Relaxed structures: Im-3m Nb(100) on I41/a HfGeO4(001)

2 cells of Nb(100) on 1 of HfGeO4(001), with [011] along [100]; the film is strained by +4.0% and +4.0% in the plane and −4.0% along its normal. The learned potential PET-MAD placed the film on the substrate, for up to three pairs of terminations. DFT then relaxed up to 6 Å on each side of the interface, with the rest of the substrate held and the rest of the film rigid, and the same atoms of each slab alone.

The interface (Ge7Hf7Nb14O28), relaxed in r2SCAN+rVV10:
56
Lattice="4.8456 0 0 0 4.8456 0 0 0 43.2" pbc="T T F"
O 1.048 1.24 7.407
O 3.796 3.604 7.407
Ge 0 4.843 8.126
Hf 2.422 2.421 8.383
O 3.603 0.878 9.076
O 1.244 3.966 9.076
O 1.32 1.579 10.098
O 3.525 3.266 10.098
Ge 0 2.422 10.915
Hf 2.423 4.844 10.91
O 4.005 1.115 11.765
O 0.842 3.731 11.765
O 1.584 1.122 12.68
O 3.261 3.724 12.68
Hf 0 0 13.543
Ge 2.423 2.423 13.543
O 3.724 1.584 14.406
O 1.122 3.261 14.406
O 1.122 0.839 15.293
O 3.724 4.007 15.293
Ge 2.423 0 16.156
Hf 0 2.423 16.156
O 3.261 1.301 17.019
O 1.584 3.545 17.019
O 0.839 1.301 17.906
O 4.007 3.545 17.906
Ge 0 0 18.769
Hf 2.423 2.423 18.769
O 3.544 0.834 19.628
O 1.295 4.004 19.631
O 1.29 1.573 20.529
O 3.544 3.261 20.528
Ge 4.837 2.414 21.393
Hf 2.413 4.836 21.39
O 3.966 1.138 22.252
O 0.86 3.687 22.259
O 1.528 1.119 23.162
O 3.293 3.705 23.155
Ge 2.414 2.41 23.97
Hf 4.826 4.837 24.029
O 3.599 1.461 24.869
O 1.263 3.395 24.887
Nb 4.81 2.371 26.474
Nb 2.308 4.725 26.469
Nb 0.085 0.067 27.968
Nb 2.511 2.496 28.034
Nb 2.596 0.158 29.578
Nb 0.185 2.585 29.587
Nb 0.23 0.215 31.174
Nb 2.653 2.638 31.174
Nb 2.654 0.216 32.767
Nb 0.231 2.639 32.767
Nb 0.228 0.213 34.395
Nb 2.651 2.636 34.395
Nb 2.648 0.209 35.76
Nb 0.225 2.631 35.76

The strained slab of Im-3m Nb(100) alone (Nb14), relaxed in r2SCAN+rVV10:
14
Lattice="4.8456 0 0 0 4.8456 0 0 0 22.4" pbc="T T F"
Nb 2.441 0.018 6.657
Nb 0.018 2.441 6.657
Nb 0.019 0.02 7.995
Nb 2.441 2.442 7.995
Nb 2.442 0.021 9.62
Nb 0.019 2.443 9.62
Nb 0.021 0.021 11.196
Nb 2.443 2.444 11.196
Nb 2.445 0.023 12.789
Nb 0.022 2.446 12.789
Nb 0.018 0.02 14.417
Nb 2.441 2.442 14.417
Nb 2.439 0.015 15.782
Nb 0.016 2.438 15.782
